Relaxed structures from a DFT study of interstitial Cu at the Lomer edge dislocation in Si (Fd-3m)

They can include metastable forms and reference structures, such as a clean host or a free molecule. Learned potentials proposed many of the starting structures, and made any amorphous part.

The defect in the dipole's cell (CuSi560, charge +3), relaxed in r2SCAN:
561
Lattice="19.118 -19.3038 -1.9265 19.1181 19.3038 1.9234 0 0 15.3992" pbc="T T T"
Si 19.211 -17.245 -0.005
Si 21.222 -15.859 -0.005
Si 17.411 -15.824 -0.008
Si 15.894 -11.678 -0.002
Si 19.63 -11.733 -0.005
Si 23.468 -11.726 -0.007
Si 12.125 -11.557 0.001
Si 25.446 -10.363 -0.01
Si 10.195 -10.29 0.002
Si 14.051 -10.291 0
Si 17.782 -10.315 -0.004
Si 21.55 -10.34 -0.006
Si 8.267 -6.469 0.001
Si 12.106 -6.468 0
Si 15.816 -6.304 -0.003
Si 19.521 -6.189 -0.006
Si 23.389 -6.162 -0.007
Si 27.348 -6.026 -0.009
Si 31.275 -6.028 -0.009
Si 10.189 -5.231 0
Si 6.486 -5.017 0.001
Si 13.892 -5.014 -0.002
Si 17.573 -4.806 -0.004
Si 21.389 -4.801 -0.006
Si 25.282 -4.737 -0.009
Si 33.341 -4.741 -0.012
Si 29.314 -4.562 -0.016
Si 8.996 -1.237 -0.001
Si 11.376 -1.237 -0.001
Si 5.413 -0.759 -0.001
Si 14.961 -0.757 -0.004
Si 1.548 -0.706 -0.002
Si 18.833 -0.705 -0.005
Si 22.71 -0.667 -0.008
Si 35.918 -0.666 -0.008
Si 26.653 -0.55 -0.011
Si 31.981 -0.546 -0.012
Si 18.868 -18.586 1.922
Si 17.59 -14.476 1.922
Si 21.4 -14.49 1.921
Si 19.538 -13.098 1.921
Si 23.398 -13.127 1.92
Si 15.829 -12.99 1.922
Si 10.189 -9.011 1.926
Si 14.045 -9.007 1.924
Si 17.778 -8.98 1.921
Si 21.545 -8.951 1.918
Si 25.442 -8.931 1.915
Si 29.308 -8.921 1.916
Si 8.26 -7.743 1.926
Si 12.124 -7.742 1.925
Si 15.891 -7.616 1.922
Si 19.622 -7.556 1.919
Si 23.462 -7.567 1.916
Si 27.367 -7.483 1.909
Si 10.185 -3.987 1.925
Si 6.581 -3.717 1.926
Si 13.79 -3.716 1.923
Si 17.37 -3.452 1.919
Si 21.199 -3.432 1.918
Si 25.145 -3.343 1.916
Si 33.481 -3.345 1.913
Si 29.306 -3.099 1.915
Si 8.499 -2.47 1.925
Si 11.873 -2.468 1.924
Si 4.986 -2.09 1.925
Si 15.39 -2.086 1.922
Si 19.188 -2.045 1.921
Si 23.044 -2.017 1.917
Si 35.581 -2.018 1.916
Si 27.041 -1.896 1.913
Si 31.592 -1.893 1.913
Si 7.939 1.903 1.922
Si 12.438 1.903 1.922
Si 3.945 2.028 1.923
Si 16.437 2.025 1.921
Si 20.297 2.054 1.919
Si 24.093 2.097 1.914
Si 34.553 2.121 1.9
Si 27.649 2.433 1.939
Si 30.996 2.462 1.898
Si 10.188 3.121 1.921
Si 14.335 3.349 1.922
Si 6.046 3.353 1.921
Si 18.285 3.439 1.922
Si 22.115 3.462 1.921
Si 25.723 3.692 1.939
Si 32.924 3.711 1.931
Si 29.31 3.978 1.939
Si 8.256 7.491 1.919
Si 12.127 7.49 1.92
Si 16.033 7.574 1.921
Si 19.875 7.561 1.923
Si 23.612 7.616 1.926
Si 27.379 7.743 1.925
Si 10.191 8.934 1.917
Si 14.053 8.941 1.919
Si 17.953 8.957 1.922
Si 21.724 8.98 1.925
Si 25.458 9.009 1.926
Si 23.679 12.996 1.925
Si 16.116 13.137 1.92
Si 19.979 13.109 1.923
Si 18.115 14.498 1.921
Si 21.927 14.492 1.924
Si 19.212 -17.245 3.849
Si 21.223 -15.859 3.847
Si 15.894 -11.678 3.848
Si 19.63 -11.733 3.847
Si 23.469 -11.725 3.845
Si 25.447 -10.361 3.843
Si 14.051 -10.29 3.85
Si 17.783 -10.315 3.846
Si 21.551 -10.339 3.845
Si 12.105 -6.469 3.85
Si 15.814 -6.305 3.847
Si 19.517 -6.19 3.844
Si 23.38 -6.168 3.841
Si 27.328 -6.042 3.833
Si 31.266 -6.031 3.841
Si 13.891 -5.015 3.848
Si 17.57 -4.806 3.846
Si 21.383 -4.802 3.843
Si 33.338 -4.751 3.827
Si 25.268 -4.742 3.837
Si 29.285 -4.581 3.815
Si 8.996 -1.237 3.849
Si 11.375 -1.238 3.849
Si 5.415 -0.759 3.849
Si 14.958 -0.757 3.846
Si 1.556 -0.707 3.848
Si 18.827 -0.705 3.845
Si 22.696 -0.669 3.841
Si 35.936 -0.671 3.842
Si 26.607 -0.553 3.835
Si 32.1 -0.515 3.805
Si 7.544 0.555 3.848
Si 12.831 0.554 3.847
Si 3.61 0.676 3.848
Si 16.773 0.674 3.847
Si 20.646 0.713 3.846
Si 24.497 0.775 3.841
Si 34.185 0.824 3.841
Si 10.19 4.581 3.846
Si 6.171 4.749 3.846
Si 14.211 4.746 3.847
Si 18.103 4.808 3.847
Si 21.922 4.814 3.847
Si 33.02 5.025 3.847
Si 8.23 6.045 3.845
Si 12.15 6.043 3.845
Si 16.104 6.172 3.847
Si 19.973 6.195 3.848
Si 23.687 6.301 3.85
Si 17.956 10.347 3.846
Si 21.723 10.318 3.849
Si 25.452 10.294 3.849
Si 14.054 10.375 3.845
Si 16.038 11.733 3.843
Si 19.879 11.741 3.848
Si 23.61 11.683 3.85
Si 12.125 11.827 3.841
Si 22.122 15.847 3.848
Si 18.302 15.867 3.846
Si 20.313 17.256 3.847
Si 17.412 -15.824 3.851
Si 12.126 -11.556 3.852
Si 10.196 -10.29 3.851
Si 8.267 -6.469 3.851
Si 10.188 -5.231 3.85
Si 6.485 -5.017 3.851
Si 28.132 1.19 3.895
Si 30.56 1.261 3.875
Si 25.615 5.011 3.85
Si 29.316 5.235 3.853
Si 27.396 6.47 3.85
Si 31.237 6.474 3.85
Cu 29.79 -0.946 4.757
Si 29.176 -3.094 5.71
Si 18.862 -18.587 5.774
Si 17.592 -14.474 5.778
Si 21.401 -14.489 5.772
Si 19.539 -13.097 5.774
Si 23.398 -13.127 5.77
Si 15.832 -12.987 5.776
Si 10.189 -9.011 5.776
Si 14.045 -9.008 5.775
Si 17.778 -8.979 5.771
Si 21.546 -8.95 5.77
Si 25.444 -8.926 5.769
Si 29.308 -8.919 5.766
Si 8.26 -7.743 5.776
Si 12.124 -7.742 5.775
Si 15.891 -7.616 5.773
Si 19.622 -7.556 5.77
Si 23.463 -7.564 5.769
Si 27.371 -7.475 5.765
Si 10.184 -3.988 5.775
Si 6.581 -3.718 5.776
Si 13.787 -3.717 5.773
Si 17.364 -3.453 5.77
Si 21.182 -3.436 5.769
Si 25.091 -3.361 5.768
Si 33.514 -3.38 5.759
Si 8.499 -2.469 5.775
Si 11.871 -2.469 5.774
Si 4.986 -2.09 5.775
Si 15.386 -2.086 5.772
Si 19.179 -2.045 5.771
Si 23.018 -2.016 5.77
Si 35.592 -2.013 5.772
Si 26.947 -1.89 5.766
Si 31.758 -1.801 5.781
Si 7.939 1.903 5.773
Si 12.438 1.903 5.772
Si 3.945 2.028 5.774
Si 16.437 2.025 5.772
Si 20.298 2.053 5.771
Si 24.097 2.097 5.773
Si 34.55 2.125 5.788
Si 27.639 2.463 5.796
Si 31.017 2.492 5.806
Si 10.188 3.121 5.771
Si 14.335 3.349 5.772
Si 6.046 3.353 5.772
Si 18.286 3.438 5.773
Si 22.117 3.461 5.774
Si 25.713 3.709 5.773
Si 32.94 3.736 5.778
Si 29.316 3.992 5.777
Si 8.255 7.492 5.77
Si 12.127 7.49 5.77
Si 16.033 7.574 5.771
Si 19.875 7.562 5.773
Si 23.613 7.616 5.773
Si 27.379 7.745 5.774
Si 10.191 8.935 5.768
Si 14.053 8.941 5.77
Si 17.953 8.957 5.772
Si 21.724 8.98 5.774
Si 25.457 9.01 5.775
Si 23.679 12.995 5.774
Si 16.117 13.131 5.768
Si 19.979 13.108 5.773
Si 18.114 14.498 5.771
Si 21.927 14.492 5.773
Si 19.209 -17.245 7.699
Si 21.221 -15.86 7.697
Si 17.406 -15.829 7.703
Si 15.895 -11.677 7.701
Si 19.63 -11.732 7.698
Si 23.469 -11.725 7.695
Si 12.125 -11.557 7.703
Si 25.447 -10.36 7.693
Si 10.195 -10.29 7.702
Si 14.051 -10.291 7.701
Si 17.783 -10.314 7.698
Si 21.551 -10.338 7.696
Si 8.267 -6.47 7.701
Si 12.105 -6.47 7.7
Si 15.814 -6.306 7.698
Si 19.518 -6.19 7.696
Si 23.383 -6.166 7.696
Si 27.346 -6.013 7.68
Si 31.268 -6.014 7.679
Si 10.188 -5.231 7.7
Si 6.486 -5.018 7.702
Si 13.891 -5.015 7.699
Si 17.571 -4.807 7.697
Si 21.384 -4.802 7.696
Si 25.271 -4.738 7.698
Si 33.342 -4.743 7.7
Si 29.308 -4.525 7.687
Si 8.996 -1.237 7.7
Si 11.375 -1.237 7.699
Si 5.414 -0.759 7.699
Si 14.96 -0.757 7.697
Si 1.552 -0.706 7.7
Si 18.831 -0.704 7.696
Si 22.706 -0.666 7.697
Si 35.925 -0.666 7.701
Si 26.642 -0.542 7.703
Si 32.021 -0.501 7.739
Si 7.543 0.555 7.698
Si 12.832 0.554 7.698
Si 3.608 0.676 7.699
Si 16.775 0.674 7.698
Si 20.651 0.714 7.698
Si 24.518 0.768 7.699
Si 34.142 0.794 7.714
Si 28.128 1.226 7.712
Si 30.513 1.242 7.711
Si 10.19 4.581 7.696
Si 6.171 4.749 7.697
Si 14.211 4.746 7.697
Si 18.103 4.808 7.697
Si 21.921 4.814 7.698
Si 25.614 5.012 7.698
Si 33.023 5.03 7.706
Si 29.315 5.237 7.703
Si 8.23 6.045 7.696
Si 12.15 6.044 7.695
Si 16.104 6.172 7.697
Si 19.973 6.195 7.699
Si 23.687 6.303 7.698
Si 27.394 6.471 7.699
Si 31.237 6.474 7.701
Si 17.956 10.348 7.697
Si 21.723 10.317 7.699
Si 25.452 10.293 7.699
Si 14.055 10.376 7.694
Si 16.037 11.734 7.696
Si 19.879 11.741 7.698
Si 23.61 11.683 7.7
Si 12.126 11.828 7.692
Si 22.124 15.846 7.699
Si 18.308 15.865 7.698
Si 20.316 17.258 7.698
Si 18.855 -18.589 9.623
Si 17.589 -14.478 9.627
Si 21.4 -14.489 9.621
Si 19.537 -13.099 9.623
Si 23.398 -13.127 9.62
Si 15.829 -12.991 9.625
Si 10.188 -9.013 9.627
Si 14.044 -9.009 9.626
Si 17.777 -8.98 9.624
Si 21.547 -8.949 9.621
Si 25.449 -8.921 9.614
Si 29.31 -8.915 9.614
Si 8.26 -7.744 9.627
Si 12.123 -7.743 9.626
Si 15.89 -7.618 9.624
Si 19.622 -7.557 9.622
Si 23.463 -7.564 9.62
Si 27.377 -7.466 9.61
Si 10.186 -3.987 9.625
Si 6.581 -3.717 9.626
Si 13.79 -3.716 9.623
Si 17.371 -3.451 9.62
Si 21.202 -3.431 9.62
Si 25.152 -3.339 9.62
Si 33.474 -3.339 9.62
Si 29.314 -3.084 9.619
Si 8.5 -2.47 9.625
Si 11.873 -2.469 9.624
Si 4.985 -2.091 9.625
Si 15.39 -2.087 9.622
Si 19.19 -2.045 9.622
Si 23.049 -2.017 9.621
Si 35.578 -2.018 9.623
Si 27.048 -1.892 9.622
Si 31.583 -1.89 9.628
Si 7.939 1.903 9.623
Si 12.438 1.903 9.622
Si 3.944 2.028 9.624
Si 16.438 2.025 9.622
Si 20.298 2.054 9.622
Si 24.099 2.097 9.624
Si 34.544 2.117 9.638
Si 27.63 2.469 9.633
Si 31.007 2.481 9.634
Si 10.188 3.121 9.621
Si 14.335 3.349 9.622
Si 6.045 3.352 9.622
Si 18.286 3.438 9.623
Si 22.118 3.459 9.624
Si 25.709 3.714 9.625
Si 32.93 3.724 9.627
Si 29.314 3.99 9.626
Si 8.256 7.493 9.62
Si 12.127 7.491 9.619
Si 16.033 7.575 9.621
Si 19.875 7.562 9.623
Si 23.612 7.616 9.623
Si 27.378 7.744 9.625
Si 10.191 8.936 9.618
Si 14.053 8.941 9.619
Si 17.953 8.958 9.622
Si 21.724 8.98 9.624
Si 25.457 9.01 9.625
Si 23.68 12.994 9.625
Si 16.117 13.135 9.621
Si 19.98 13.107 9.624
Si 18.116 14.498 9.624
Si 21.928 14.491 9.624
Si 19.207 -17.246 11.546
Si 21.219 -15.861 11.545
Si 17.397 -15.838 11.547
Si 19.631 -11.731 11.546
Si 23.471 -11.723 11.543
Si 25.45 -10.356 11.541
Si 17.78 -10.318 11.548
Si 21.551 -10.338 11.545
Si 12.106 -6.469 11.549
Si 15.816 -6.304 11.547
Si 19.522 -6.188 11.545
Si 23.39 -6.162 11.543
Si 27.349 -6.025 11.538
Si 31.275 -6.027 11.539
Si 13.892 -5.014 11.548
Si 17.574 -4.806 11.546
Si 21.39 -4.801 11.544
Si 25.283 -4.737 11.542
Si 33.341 -4.74 11.542
Si 29.314 -4.564 11.535
Si 8.996 -1.237 11.549
Si 11.376 -1.237 11.549
Si 5.412 -0.759 11.549
Si 14.961 -0.757 11.546
Si 1.547 -0.706 11.549
Si 18.834 -0.704 11.545
Si 22.713 -0.665 11.545
Si 35.915 -0.665 11.547
Si 26.657 -0.544 11.546
Si 7.542 0.555 11.548
Si 12.833 0.554 11.547
Si 3.605 0.675 11.548
Si 16.777 0.674 11.547
Si 20.655 0.712 11.547
Si 24.528 0.765 11.546
Si 34.109 0.77 11.55
Si 10.19 4.581 11.546
Si 6.171 4.75 11.546
Si 14.211 4.747 11.546
Si 18.103 4.809 11.547
Si 21.922 4.813 11.548
Si 25.61 5.016 11.55
Si 8.23 6.046 11.545
Si 12.15 6.044 11.545
Si 16.104 6.173 11.546
Si 19.973 6.195 11.548
Si 17.956 10.348 11.547
Si 14.053 10.381 11.54
Si 16.038 11.735 11.546
Si 19.881 11.739 11.549
Si 12.123 11.838 11.537
Si 22.122 15.847 11.549
Si 18.3 15.868 11.549
Si 20.312 17.256 11.548
Si 15.891 -11.682 11.552
Si 12.123 -11.562 11.554
Si 10.195 -10.293 11.553
Si 14.048 -10.294 11.552
Si 8.267 -6.469 11.551
Si 10.189 -5.231 11.55
Si 6.486 -5.017 11.551
Si 31.976 -0.54 11.55
Si 28.127 1.236 11.555
Si 30.507 1.238 11.55
Si 33.02 5.024 11.551
Si 29.313 5.234 11.552
Si 23.685 6.305 11.55
Si 27.394 6.47 11.55
Si 31.235 6.471 11.551
Si 21.725 10.315 11.551
Si 25.453 10.291 11.55
Si 23.611 11.681 11.551
Si 18.857 -18.589 13.47
Si 17.59 -14.476 13.466
Si 21.4 -14.49 13.469
Si 19.537 -13.098 13.468
Si 23.398 -13.127 13.467
Si 15.824 -12.997 13.477
Si 10.189 -9.011 13.475
Si 14.045 -9.008 13.474
Si 17.779 -8.979 13.471
Si 21.549 -8.948 13.469
Si 25.448 -8.924 13.467
Si 29.311 -8.918 13.466
Si 8.26 -7.743 13.476
Si 12.124 -7.742 13.475
Si 15.892 -7.617 13.472
Si 19.624 -7.556 13.47
Si 23.466 -7.563 13.468
Si 27.375 -7.473 13.464
Si 10.186 -3.987 13.474
Si 6.58 -3.717 13.475
Si 13.791 -3.715 13.472
Si 17.372 -3.451 13.469
Si 21.204 -3.431 13.468
Si 25.155 -3.341 13.466
Si 33.471 -3.342 13.466
Si 29.314 -3.103 13.46
Si 8.499 -2.47 13.474
Si 11.873 -2.468 13.474
Si 4.985 -2.09 13.474
Si 15.391 -2.087 13.471
Si 19.191 -2.045 13.471
Si 23.051 -2.018 13.468
Si 35.575 -2.02 13.468
Si 27.054 -1.898 13.465
Si 31.575 -1.898 13.466
Si 7.938 1.903 13.472
Si 12.438 1.903 13.471
Si 3.943 2.027 13.473
Si 16.438 2.025 13.471
Si 20.299 2.053 13.47
Si 24.102 2.095 13.47
Si 34.531 2.103 13.471
Si 27.626 2.471 13.477
Si 31.006 2.476 13.47
Si 10.188 3.12 13.471
Si 14.335 3.349 13.472
Si 6.045 3.352 13.471
Si 18.286 3.438 13.472
Si 22.119 3.458 13.473
Si 25.707 3.716 13.477
Si 32.927 3.72 13.474
Si 29.315 3.987 13.476
Si 8.257 7.494 13.469
Si 12.127 7.493 13.468
Si 16.032 7.577 13.469
Si 19.875 7.562 13.472
Si 23.616 7.612 13.479
Si 27.379 7.74 13.477
Si 10.192 8.938 13.467
Si 14.052 8.945 13.467
Si 17.953 8.958 13.472
Si 21.727 8.977 13.477
Si 25.459 9.007 13.477
Si 23.679 12.995 13.475
Si 16.115 13.138 13.47
Si 19.979 13.108 13.473
Si 18.115 14.498 13.472
Si 21.927 14.491 13.474
Si 7.542 0.555 15.397
Si 12.832 0.554 15.397
Si 3.606 0.675 15.398
Si 16.776 0.674 15.397
Si 20.654 0.712 15.395
Si 24.525 0.763 15.393
Si 34.112 0.768 15.393
Si 28.125 1.226 15.395
Si 30.504 1.223 15.381
Si 10.19 4.581 15.395
Si 6.171 4.75 15.395
Si 14.211 4.747 15.396
Si 18.103 4.809 15.396
Si 21.921 4.814 15.395
Si 25.619 5.002 15.411
Si 33.013 5.016 15.402
Si 29.313 5.223 15.405
Si 8.23 6.046 15.393
Si 12.15 6.045 15.394
Si 16.103 6.173 15.395
Si 19.973 6.195 15.397
Si 23.692 6.296 15.407
Si 27.396 6.465 15.404
Si 31.232 6.466 15.404
Si 17.956 10.348 15.396
Si 21.724 10.317 15.399
Si 25.453 10.293 15.399
Si 14.056 10.376 15.394
Si 16.038 11.736 15.395
Si 19.88 11.741 15.398
Si 23.611 11.682 15.4
Si 12.129 11.828 15.391
Si 22.121 15.847 15.398
Si 18.299 15.868 15.396
Si 20.311 17.255 15.397
